Relaxed surfaces of Cu2C3S3 (P-1)

Miller indices refer to the conventional cell with roughly a = 3.9 Å, b = 8.2 Å, c = 8.3 Å, alpha = 64.0°, beta = 83.5°, gamma = 84.5°. A slab's termination, or an adsorbate's site, needn't be the most stable one. Unless it was free, the lattice is the bulk crystal's, which may come from another functional.

A (111) slab (12 C, 8 Cu and 12 S atoms), relaxed in RPBE with the first 12 atoms held:
32
Lattice="8.825 0 0 -4.3635 7.6515 0 0 0 20.4552" pbc="T T F"
S 3.491 4.66 8.393
C -3.795 6.932 8.426
C -2.565 7.618 8.46
S 7.873 0.161 8.577
S 1.803 1.731 8.698
Cu 4.603 2.002 9.51
Cu 2.128 2.09 10.945
S 4.928 2.36 11.758
S -1.142 3.93 11.878
C 4.933 4.125 11.996
C -2.662 4.811 12.029
S -1.124 7.083 12.063
Cu 3.662 2.621 7.444
S 0.144 4.652 7.795
S 6.203 3.064 7.897
S 4.519 0.187 8.024
C -2.593 4.824 8.097
C -1.365 5.528 8.055
Cu -0.401 2.422 8.232
Cu 1.833 6.229 8.16
C -1.358 6.933 8.218
C 5.021 5.529 8.268
Cu 7.132 1.669 12.223
C 3.726 4.81 12.238
C -2.654 6.214 12.187
Cu 0.535 5.514 12.295
S 2.212 3.904 12.431
C 3.733 6.215 12.4
C -3.864 6.918 12.359
S 0.529 1.027 12.558
S 2.223 7.091 12.66
Cu 3.069 1.471 13.011

A (111) slab (12 C, 8 Cu and 12 S atoms), relaxed in RPBE with the first 16 atoms held:
32
Lattice="-4.3635 7.6515 0 -8.825 0 0 0 0 20.4552" pbc="T T F"
Cu -5.163 2.621 6.194
S -8.681 4.652 6.545
S -2.622 3.064 6.647
S -4.306 0.187 6.774
C -11.418 4.824 6.847
C -10.19 5.528 6.805
Cu -6.992 6.229 6.91
Cu -9.226 2.422 6.982
C -3.804 5.529 7.018
C -10.183 6.933 6.968
S -5.334 4.66 7.143
C -12.62 6.932 7.176
C -11.39 7.618 7.21
S -0.952 0.161 7.327
S -7.022 1.731 7.448
Cu -4.222 2.002 8.26
Cu -8.099 1.638 9.416
S -4.105 2.278 10.553
S -10.17 3.824 11.02
C -4.092 4.023 10.951
Cu -1.958 1.559 11.118
C -5.314 4.702 11.133
C -2.864 4.699 11.1
Cu -6.219 1.544 11.237
S -6.833 3.82 11.16
Cu -8.498 5.417 11.317
C -11.685 6.107 11.318
C -5.314 6.114 11.309
C -4.085 6.804 11.34
S -8.551 0.931 11.49
S -6.824 6.981 11.515
S -10.173 6.953 11.589

A (111) slab with N added as an adsorbate (12 C, 8 Cu, 1 N and 12 S atoms), relaxed in RPBE with the first 16 atoms held:
33
Lattice="-4.3635 7.6515 0 -8.825 0 0 0 0 20.4552" pbc="T T F"
Cu -5.163 2.621 6.194
S -8.681 4.652 6.545
S -2.622 3.064 6.647
S -4.306 0.187 6.774
C -11.418 4.824 6.847
C -10.19 5.528 6.805
Cu -6.992 6.229 6.91
Cu -9.226 2.422 6.982
C -3.804 5.529 7.018
C -10.183 6.933 6.968
S -5.334 4.66 7.143
C -12.62 6.932 7.176
C -11.39 7.618 7.21
S -0.952 0.161 7.327
S -7.022 1.731 7.448
Cu -4.222 2.002 8.26
Cu -8.011 2.013 9.494
S -9.042 3.982 9.923
S -4.026 2.142 10.581
N -10.427 3.547 10.727
S -9.856 6.818 10.945
C -2.618 4.461 10.953
Cu -1.757 1.485 11.095
C -3.906 3.856 11.075
C -11.353 5.903 11.087
Cu -6.059 1.446 11.274
Cu -7.993 5.435 11.325
C -12.543 6.643 11.338
S -8.206 0.781 11.449
C -5.03 4.586 11.48
C -4.956 6.009 11.553
S -6.526 3.764 11.869
S -6.411 6.969 11.853

A (111) slab (12 C, 8 Cu and 12 S atoms), relaxed in RPBE with the first 16 atoms held:
32
Lattice="-4.3635 7.6515 0 -8.825 0 0 0 0 20.4552" pbc="T T F"
Cu -5.163 2.621 6.194
S -8.681 4.652 6.545
S -2.622 3.064 6.647
S -4.306 0.187 6.774
C -11.418 4.824 6.847
C -10.19 5.528 6.805
Cu -6.992 6.229 6.91
Cu -9.226 2.422 6.982
C -3.804 5.529 7.018
C -10.183 6.933 6.968
S -5.334 4.66 7.143
C -12.62 6.932 7.176
C -11.39 7.618 7.21
S -0.952 0.161 7.327
S -7.022 1.731 7.448
Cu -4.222 2.002 8.26
Cu -6.598 2.481 9.427
S -3.716 1.965 10.606
S -9.761 3.486 11.13
C -3.688 3.683 11.104
Cu -1.499 1.225 11.222
C -11.279 4.357 11.265
C -4.891 4.385 11.302
S -6.429 3.502 11.37
Cu -8.099 5.109 11.447
Cu -5.83 1.121 11.459
C -11.276 5.752 11.532
C -4.894 5.786 11.492
C -12.486 6.478 11.559
S -6.401 6.675 11.638
S -8.111 0.581 11.711
S -9.764 6.587 11.854

A (111) slab with O added as an adsorbate (12 C, 8 Cu, 1 O and 12 S atoms), relaxed in RPBE with the first 16 atoms held:
33
Lattice="-4.3635 7.6515 0 -8.825 0 0 0 0 20.4552" pbc="T T F"
Cu -5.163 2.621 6.194
S -8.681 4.652 6.545
S -2.622 3.064 6.647
S -4.306 0.187 6.774
C -11.418 4.824 6.847
C -10.19 5.528 6.805
Cu -6.992 6.229 6.91
Cu -9.226 2.422 6.982
C -3.804 5.529 7.018
C -10.183 6.933 6.968
S -5.334 4.66 7.143
C -12.62 6.932 7.176
C -11.39 7.618 7.21
S -0.952 0.161 7.327
S -7.022 1.731 7.448
Cu -4.222 2.002 8.26
Cu -6.567 2.544 9.394
S -3.787 1.993 10.604
S -9.834 3.483 11.145
C -3.765 3.707 11.129
Cu -1.62 1.229 11.288
C -4.978 4.391 11.344
C -2.525 4.364 11.303
S -6.517 3.5 11.368
Cu -5.859 1.131 11.461
Cu -8.183 5.13 11.495
C -11.352 5.752 11.625
C -4.981 5.784 11.594
C -3.747 6.444 11.715
S -6.482 6.693 11.769
S -8.203 0.576 12.022
S -9.849 6.602 11.969
O -8.241 0.845 13.507

A (111) slab with O added as an adsorbate (12 C, 8 Cu, 1 O and 12 S atoms), relaxed in RPBE with the first 16 atoms held:
33
Lattice="-4.3635 7.6515 0 -8.825 0 0 0 0 20.4552" pbc="T T F"
Cu -5.163 2.621 6.194
S -8.681 4.652 6.545
S -2.622 3.064 6.647
S -4.306 0.187 6.774
C -11.418 4.824 6.847
C -10.19 5.528 6.805
Cu -6.992 6.229 6.91
Cu -9.226 2.422 6.982
C -3.804 5.529 7.018
C -10.183 6.933 6.968
S -5.334 4.66 7.143
C -12.62 6.932 7.176
C -11.39 7.618 7.21
S -0.952 0.161 7.327
S -7.022 1.731 7.448
Cu -4.222 2.002 8.26
Cu -6.808 2.083 9.654
S -3.811 2.196 10.504
C -3.789 3.947 10.813
S -9.863 3.758 10.946
C -4.997 4.667 10.946
Cu -1.612 1.521 10.968
C -11.389 4.626 10.975
C -5.013 6.066 11.089
C -12.605 6.752 11.141
S -6.52 3.788 11.151
C -11.394 6.027 11.175
S -6.525 6.959 11.241
S -8.244 0.855 11.297
Cu -8.204 5.346 11.259
S -9.874 6.86 11.455
Cu -6.05 1.217 12.081
O -6.375 3.1 12.576

A (111) slab with CO added as an adsorbate (13 C, 8 Cu, 1 O and 12 S atoms), relaxed in RPBE with the first 16 atoms held:
34
Lattice="-4.3635 7.6515 0 -8.825 0 0 0 0 20.4552" pbc="T T F"
Cu -5.163 2.621 6.194
S -8.681 4.652 6.545
S -2.622 3.064 6.647
S -4.306 0.187 6.774
C -11.418 4.824 6.847
C -10.19 5.528 6.805
Cu -6.992 6.229 6.91
Cu -9.226 2.422 6.982
C -3.804 5.529 7.018
C -10.183 6.933 6.968
S -5.334 4.66 7.143
C -12.62 6.932 7.176
C -11.39 7.618 7.21
S -0.952 0.161 7.327
S -7.022 1.731 7.448
Cu -4.222 2.002 8.26
Cu -6.806 2.013 9.705
S -3.777 2.204 10.521
S -9.852 3.763 10.835
C -3.78 3.96 10.837
S -9.83 6.906 10.754
Cu -1.592 1.509 10.941
C -11.373 4.647 10.88
C -4.997 4.658 10.99
Cu -8.177 5.373 11.016
C -11.365 6.059 10.961
S -6.537 3.8 11.123
C -4.984 6.065 11.117
C -12.582 6.769 11.075
S -8.226 0.877 11.221
S -6.499 6.944 11.316
Cu -5.38 1.196 11.966
C -5.537 1.536 13.77
O -5.647 1.725 14.897

A (111) slab with H added as an adsorbate (18 C, 12 Cu, 1 H and 18 S atoms), relaxed in r2SCAN with the first 32 atoms held:
49
Lattice="8.6998 0 0 -4.2666 7.5854 0 0 0 23.487" pbc="T T F"
S 3.543 4.637 6.315
Cu 3.881 2.447 6.487
S 6.245 2.987 6.481
S 4.564 0.13 6.642
C -2.447 4.739 6.699
C 5.047 5.447 6.66
Cu 1.913 6.118 6.663
S 7.811 0.14 6.844
Cu -0.284 2.366 6.823
S 0.279 4.559 6.776
C -1.225 5.429 6.776
C -3.647 6.842 6.831
C -1.219 6.83 6.84
C -2.428 7.517 6.934
S 1.851 1.675 7.177
Cu 5.423 1.63 8.191
Cu 2.02 1.949 9.391
S 4.828 2.194 10.221
S -1.136 3.744 10.251
S -1.111 6.869 10.308
C 4.835 3.945 10.406
C 6.057 4.623 10.379
Cu 6.981 1.535 10.494
C 3.627 4.636 10.533
Cu 0.497 5.328 10.494
C -2.632 6.019 10.454
C 3.637 6.033 10.608
C 4.859 6.711 10.581
S 2.106 3.786 10.679
S 2.131 6.911 10.736
S 0.434 0.877 10.766
Cu 3.241 1.122 11.596
Cu 0.919 1.644 12.715
S 3.898 0.707 13.683
Cu 1.842 7.486 13.89
S -1.961 5.251 14.07
S 4.033 6.817 14.229
Cu -2.462 7.409 14.157
S 6.703 2.119 14.331
Cu -0.345 3.723 14.292
C 5.237 4.39 14.254
C 4.019 5.107 14.292
C 5.249 3.013 14.393
C 2.765 4.422 14.405
S 1.281 5.333 14.354
C 2.754 3.066 14.599
C 4 2.276 14.708
S 1.256 2.197 14.811
H 4.086 1.874 15.724

A (111) slab with H added as an adsorbate (18 C, 12 Cu, 1 H and 18 S atoms), relaxed in r2SCAN with the first 32 atoms held:
49
Lattice="8.6998 0 0 -4.2666 7.5854 0 0 0 23.487" pbc="T T F"
S 3.543 4.637 6.315
Cu 3.881 2.447 6.487
S 6.245 2.987 6.481
S 4.564 0.13 6.642
C -2.447 4.739 6.699
C 5.047 5.447 6.66
Cu 1.913 6.118 6.663
S 7.811 0.14 6.844
Cu -0.284 2.366 6.823
S 0.279 4.559 6.776
C -1.225 5.429 6.776
C -3.647 6.842 6.831
C -1.219 6.83 6.84
C -2.428 7.517 6.934
S 1.851 1.675 7.177
Cu 5.423 1.63 8.191
Cu 2.02 1.949 9.391
S 4.828 2.194 10.221
S -1.136 3.744 10.251
S -1.111 6.869 10.308
C 4.835 3.945 10.406
C 6.057 4.623 10.379
Cu 6.981 1.535 10.494
C 3.627 4.636 10.533
Cu 0.497 5.328 10.494
C -2.632 6.019 10.454
C 3.637 6.033 10.608
C 4.859 6.711 10.581
S 2.106 3.786 10.679
S 2.131 6.911 10.736
S 0.434 0.877 10.766
Cu 3.241 1.122 11.596
Cu -0.155 1.442 12.799
S 3.578 1.337 13.796
Cu 5.787 0.734 13.899
S 6.301 2.902 13.986
C 3.586 3.086 14.007
C 4.8 3.779 14.045
C 2.379 3.77 14.143
Cu -0.782 4.433 14.103
C 2.416 5.167 14.226
C 4.828 5.174 14.21
S 0.906 6.059 14.176
C 3.622 5.879 14.271
Cu 1.492 0.614 14.388
S 0.875 2.887 14.386
S -2.349 6.004 14.365
S 7.891 0.027 14.563
H 0.69 6.26 15.5

A (111) slab with H added as an adsorbate (18 C, 12 Cu, 1 H and 18 S atoms), relaxed in r2SCAN with the first 32 atoms held:
49
Lattice="8.6998 0 0 -4.2666 7.5854 0 0 0 23.487" pbc="T T F"
S 3.543 4.637 6.315
Cu 3.881 2.447 6.487
S 6.245 2.987 6.481
S 4.564 0.13 6.642
C -2.447 4.739 6.699
C 5.047 5.447 6.66
Cu 1.913 6.118 6.663
S 7.811 0.14 6.844
Cu -0.284 2.366 6.823
S 0.279 4.559 6.776
C -1.225 5.429 6.776
C -3.647 6.842 6.831
C -1.219 6.83 6.84
C -2.428 7.517 6.934
S 1.851 1.675 7.177
Cu 5.423 1.63 8.191
Cu 2.02 1.949 9.391
S 4.828 2.194 10.221
S -1.136 3.744 10.251
S -1.111 6.869 10.308
C 4.835 3.945 10.406
C 6.057 4.623 10.379
Cu 6.981 1.535 10.494
C 3.627 4.636 10.533
Cu 0.497 5.328 10.494
C -2.632 6.019 10.454
C 3.637 6.033 10.608
C 4.859 6.711 10.581
S 2.106 3.786 10.679
S 2.131 6.911 10.736
S 0.434 0.877 10.766
Cu 3.241 1.122 11.596
Cu -0.517 3.318 12.283
Cu 0.851 1.007 13.189
S 3.053 1.627 13.783
Cu 5.179 0.961 13.984
S 5.811 3.176 13.984
C 3.082 3.378 13.98
C 4.304 4.057 14.005
S 7.371 0.297 14.076
C 1.877 4.064 14.145
C 4.315 5.459 14.072
S -2.899 6.36 14.083
Cu -1.286 4.82 14.167
C 1.865 5.46 14.242
C 3.091 6.127 14.16
S 0.365 3.165 14.268
S 0.381 6.345 14.465
H 7.612 0.602 15.373

A (111) slab with CO added as an adsorbate (19 C, 12 Cu, 1 O and 18 S atoms), relaxed in r2SCAN with the first 32 atoms held:
50
Lattice="8.6998 0 0 -4.2666 7.5854 0 0 0 23.487" pbc="T T F"
S 3.543 4.637 6.315
Cu 3.881 2.447 6.487
S 6.245 2.987 6.481
S 4.564 0.13 6.642
C -2.447 4.739 6.699
C 5.047 5.447 6.66
Cu 1.913 6.118 6.663
S 7.811 0.14 6.844
Cu -0.284 2.366 6.823
S 0.279 4.559 6.776
C -1.225 5.429 6.776
C -3.647 6.842 6.831
C -1.219 6.83 6.84
C -2.428 7.517 6.934
S 1.851 1.675 7.177
Cu 5.423 1.63 8.191
Cu 2.02 1.949 9.391
S 4.828 2.194 10.221
S -1.136 3.744 10.251
S -1.111 6.869 10.308
C 4.835 3.945 10.406
C 6.057 4.623 10.379
Cu 6.981 1.535 10.494
C 3.627 4.636 10.533
Cu 0.497 5.328 10.494
C -2.632 6.019 10.454
C 3.637 6.033 10.608
C 4.859 6.711 10.581
S 2.106 3.786 10.679
S 2.131 6.911 10.736
S 0.434 0.877 10.766
Cu 3.241 1.122 11.596
Cu 0.609 1.203 12.967
S 3.58 1.401 13.785
S -2.373 6.073 13.845
S 6.303 2.948 13.907
C 3.574 3.151 14.016
C 4.796 3.832 13.998
Cu 5.728 0.725 14.051
C 2.368 3.846 14.14
Cu -0.758 4.548 14.055
C 4.805 5.231 14.06
C 2.381 5.242 14.213
C 3.599 5.936 14.178
S 0.837 3.006 14.287
S 0.872 6.12 14.334
S 7.857 0.09 14.359
Cu 2 0.354 15.093
C 1.688 0.695 16.847
O 1.469 0.9 17.94

A (111) slab (18 C, 12 Cu and 18 S atoms), relaxed in r2SCAN with the first 32 atoms held:
48
Lattice="8.6998 0 0 -4.2666 7.5854 0 0 0 23.487" pbc="T T F"
S 3.543 4.637 6.315
Cu 3.881 2.447 6.487
S 6.245 2.987 6.481
S 4.564 0.13 6.642
C -2.447 4.739 6.699
C 5.047 5.447 6.66
Cu 1.913 6.118 6.663
S 7.811 0.14 6.844
Cu -0.284 2.366 6.823
S 0.279 4.559 6.776
C -1.225 5.429 6.776
C -3.647 6.842 6.831
C -1.219 6.83 6.84
C -2.428 7.517 6.934
S 1.851 1.675 7.177
Cu 5.423 1.63 8.191
Cu 2.02 1.949 9.391
S 4.828 2.194 10.221
S -1.136 3.744 10.251
S -1.111 6.869 10.308
C 4.835 3.945 10.406
C 6.057 4.623 10.379
Cu 6.981 1.535 10.494
C 3.627 4.636 10.533
Cu 0.497 5.328 10.494
C -2.632 6.019 10.454
C 3.637 6.033 10.608
C 4.859 6.711 10.581
S 2.106 3.786 10.679
S 2.131 6.911 10.736
S 0.434 0.877 10.766
Cu 3.241 1.122 11.596
Cu -0.204 1.466 12.78
S 3.429 1.391 13.814
C 3.441 3.136 14.041
S 6.166 2.929 14.138
C 2.234 3.825 14.141
C 4.662 3.813 14.125
Cu 5.571 0.709 14.159
C 2.238 5.229 14.212
S 0.72 2.942 14.331
Cu -0.897 4.525 14.293
C 4.67 5.213 14.263
C 3.462 5.918 14.263
S 0.738 6.098 14.258
S 7.737 0.08 14.498
Cu 1.366 0.647 14.474
S -2.517 6.04 14.476

A (111) slab with CO added as an adsorbate (19 C, 12 Cu, 1 O and 18 S atoms), relaxed in r2SCAN with the first 32 atoms held:
50
Lattice="8.6998 0 0 -4.2666 7.5854 0 0 0 23.487" pbc="T T F"
S 3.543 4.637 6.315
Cu 3.881 2.447 6.487
S 6.245 2.987 6.481
S 4.564 0.13 6.642
C -2.447 4.739 6.699
C 5.047 5.447 6.66
Cu 1.913 6.118 6.663
S 7.811 0.14 6.844
Cu -0.284 2.366 6.823
S 0.279 4.559 6.776
C -1.225 5.429 6.776
C -3.647 6.842 6.831
C -1.219 6.83 6.84
C -2.428 7.517 6.934
S 1.851 1.675 7.177
Cu 5.423 1.63 8.191
Cu 2.02 1.949 9.391
S 4.828 2.194 10.221
S -1.136 3.744 10.251
S -1.111 6.869 10.308
C 4.835 3.945 10.406
C 6.057 4.623 10.379
Cu 6.981 1.535 10.494
C 3.627 4.636 10.533
Cu 0.497 5.328 10.494
C -2.632 6.019 10.454
C 3.637 6.033 10.608
C 4.859 6.711 10.581
S 2.106 3.786 10.679
S 2.131 6.911 10.736
S 0.434 0.877 10.766
Cu 3.241 1.122 11.596
Cu -0.914 3.404 12.488
S 3.317 1.416 13.793
S -2.61 6.128 13.925
Cu 1.125 0.744 14.009
Cu 5.504 0.743 14.039
S 6.072 2.934 13.974
C 3.346 3.17 13.954
C 4.572 3.845 13.954
C 2.14 3.864 14.031
C 4.588 5.247 14.021
S 0.67 6.162 14.037
S 0.616 2.988 14.109
C 2.157 5.265 14.087
C 3.38 5.949 14.106
S 7.662 0.101 14.276
Cu -0.98 4.901 15.023
C -1.107 4.464 16.798
O -1.195 4.185 17.893

A (111) slab (18 C, 12 Cu and 18 S atoms), relaxed in r2SCAN with the first 32 atoms held:
48
Lattice="8.6998 0 0 -4.2666 7.5854 0 0 0 23.487" pbc="T T F"
S 3.543 4.637 6.315
Cu 3.881 2.447 6.487
S 6.245 2.987 6.481
S 4.564 0.13 6.642
C -2.447 4.739 6.699
C 5.047 5.447 6.66
Cu 1.913 6.118 6.663
S 7.811 0.14 6.844
Cu -0.284 2.366 6.823
S 0.279 4.559 6.776
C -1.225 5.429 6.776
C -3.647 6.842 6.831
C -1.219 6.83 6.84
C -2.428 7.517 6.934
S 1.851 1.675 7.177
Cu 5.423 1.63 8.191
Cu 2.02 1.949 9.391
S 4.828 2.194 10.221
S -1.136 3.744 10.251
S -1.111 6.869 10.308
C 4.835 3.945 10.406
C 6.057 4.623 10.379
Cu 6.981 1.535 10.494
C 3.627 4.636 10.533
Cu 0.497 5.328 10.494
C -2.632 6.019 10.454
C 3.637 6.033 10.608
C 4.859 6.711 10.581
S 2.106 3.786 10.679
S 2.131 6.911 10.736
S 0.434 0.877 10.766
Cu 3.241 1.122 11.596
Cu -0.752 3.23 12.383
S 3.325 1.571 13.767
Cu 1.123 0.893 14.047
S 6.087 3.12 14.036
C 3.348 3.322 13.951
C 4.57 4.006 13.993
Cu 5.492 0.892 14.11
C 2.143 4.018 14.086
C 4.576 5.405 14.107
S 0.619 3.142 14.205
C 2.149 5.414 14.21
C 3.367 6.107 14.192
S -2.631 6.288 14.166
S 7.647 0.257 14.338
Cu -0.992 4.796 14.305
S 0.673 6.307 14.408

A (111) slab (18 C, 12 Cu and 18 S atoms), relaxed in HSE06+D4 with the first 32 atoms held:
48
Lattice="8.6998 0 0 -4.2666 7.5854 0 0 0 23.487" pbc="T T F"
S 3.543 4.637 6.315
Cu 3.881 2.447 6.487
S 6.245 2.987 6.481
S 4.564 0.13 6.642
C -2.447 4.739 6.699
C 5.047 5.447 6.66
Cu 1.913 6.118 6.663
S 7.811 0.14 6.844
Cu -0.284 2.366 6.823
S 0.279 4.559 6.776
C -1.225 5.429 6.776
C -3.647 6.842 6.831
C -1.219 6.83 6.84
C -2.428 7.517 6.934
S 1.851 1.675 7.177
Cu 5.423 1.63 8.191
Cu 2.02 1.949 9.391
S 4.828 2.194 10.221
S -1.136 3.744 10.251
S -1.111 6.869 10.308
C 4.835 3.945 10.406
C 6.057 4.623 10.379
Cu 6.981 1.535 10.494
C 3.627 4.636 10.533
Cu 0.497 5.328 10.494
C -2.632 6.019 10.454
C 3.637 6.033 10.608
C 4.859 6.711 10.581
S 2.106 3.786 10.679
S 2.131 6.911 10.736
S 0.434 0.877 10.766
Cu 3.241 1.122 11.596
Cu -0.792 3.194 12.383
S 3.337 1.622 13.765
C 3.358 3.367 13.876
C 4.577 4.047 13.884
C 4.585 5.442 13.945
S -2.627 6.321 13.946
Cu 1.14 0.932 13.956
Cu 5.495 0.933 14.018
S 6.083 3.157 13.992
C 2.156 4.061 13.983
C 3.38 6.142 14.022
S 7.652 0.288 14.15
C 2.167 5.453 14.055
S 0.642 3.193 14.162
S 0.696 6.348 14.22
Cu -0.984 4.851 14.272

A (111) slab with H added as an adsorbate (18 C, 12 Cu, 1 H and 18 S atoms), relaxed in HSE06+D4 with the first 32 atoms held:
49
Lattice="8.6998 0 0 -4.2666 7.5854 0 0 0 23.487" pbc="T T F"
S 3.543 4.637 6.315
Cu 3.881 2.447 6.487
S 6.245 2.987 6.481
S 4.564 0.13 6.642
C -2.447 4.739 6.699
C 5.047 5.447 6.66
Cu 1.913 6.118 6.663
S 7.811 0.14 6.844
Cu -0.284 2.366 6.823
S 0.279 4.559 6.776
C -1.225 5.429 6.776
C -3.647 6.842 6.831
C -1.219 6.83 6.84
C -2.428 7.517 6.934
S 1.851 1.675 7.177
Cu 5.423 1.63 8.191
Cu 2.02 1.949 9.391
S 4.828 2.194 10.221
S -1.136 3.744 10.251
S -1.111 6.869 10.308
C 4.835 3.945 10.406
C 6.057 4.623 10.379
Cu 6.981 1.535 10.494
C 3.627 4.636 10.533
Cu 0.497 5.328 10.494
C -2.632 6.019 10.454
C 3.637 6.033 10.608
C 4.859 6.711 10.581
S 2.106 3.786 10.679
S 2.131 6.911 10.736
S 0.434 0.877 10.766
Cu 3.241 1.122 11.596
Cu -0.476 3.275 12.263
Cu 0.901 1.015 13.111
S 3.087 1.656 13.799
Cu 5.223 0.987 13.876
S 5.841 3.206 13.877
C 3.12 3.403 13.917
C 4.335 4.081 13.907
S 7.407 0.306 14
C 4.347 5.476 13.969
C 3.127 6.143 14.046
S -2.867 6.367 13.999
C 1.918 4.089 14.069
Cu -1.252 4.83 14.114
C 1.905 5.479 14.123
S 0.418 3.195 14.252
S 0.419 6.359 14.289
H 7.618 0.564 15.31

A (111) slab with CO added as an adsorbate (19 C, 12 Cu, 1 O and 18 S atoms), relaxed in HSE06+D4 with the first 32 atoms held:
50
Lattice="8.6998 0 0 -4.2666 7.5854 0 0 0 23.487" pbc="T T F"
S 3.543 4.637 6.315
Cu 3.881 2.447 6.487
S 6.245 2.987 6.481
S 4.564 0.13 6.642
C -2.447 4.739 6.699
C 5.047 5.447 6.66
Cu 1.913 6.118 6.663
S 7.811 0.14 6.844
Cu -0.284 2.366 6.823
S 0.279 4.559 6.776
C -1.225 5.429 6.776
C -3.647 6.842 6.831
C -1.219 6.83 6.84
C -2.428 7.517 6.934
S 1.851 1.675 7.177
Cu 5.423 1.63 8.191
Cu 2.02 1.949 9.391
S 4.828 2.194 10.221
S -1.136 3.744 10.251
S -1.111 6.869 10.308
C 4.835 3.945 10.406
C 6.057 4.623 10.379
Cu 6.981 1.535 10.494
C 3.627 4.636 10.533
Cu 0.497 5.328 10.494
C -2.632 6.019 10.454
C 3.637 6.033 10.608
C 4.859 6.711 10.581
S 2.106 3.786 10.679
S 2.131 6.911 10.736
S 0.434 0.877 10.766
Cu 3.241 1.122 11.596
Cu 0.41 1.287 12.946
S 3.446 1.487 13.784
S 6.151 3.043 13.797
S -2.527 6.149 13.758
C 4.643 3.919 13.916
Cu 5.587 0.812 13.985
C 3.43 3.235 13.957
Cu -0.909 4.625 13.95
C 4.651 5.312 13.975
C 2.225 3.928 14.065
C 2.239 5.317 14.115
C 3.447 6.011 14.101
S 0.693 3.108 14.242
S 0.726 6.191 14.194
S 7.689 0.154 14.341
Cu 1.871 0.397 15.063
C 1.388 0.804 16.796
O 1.04 1.072 17.832
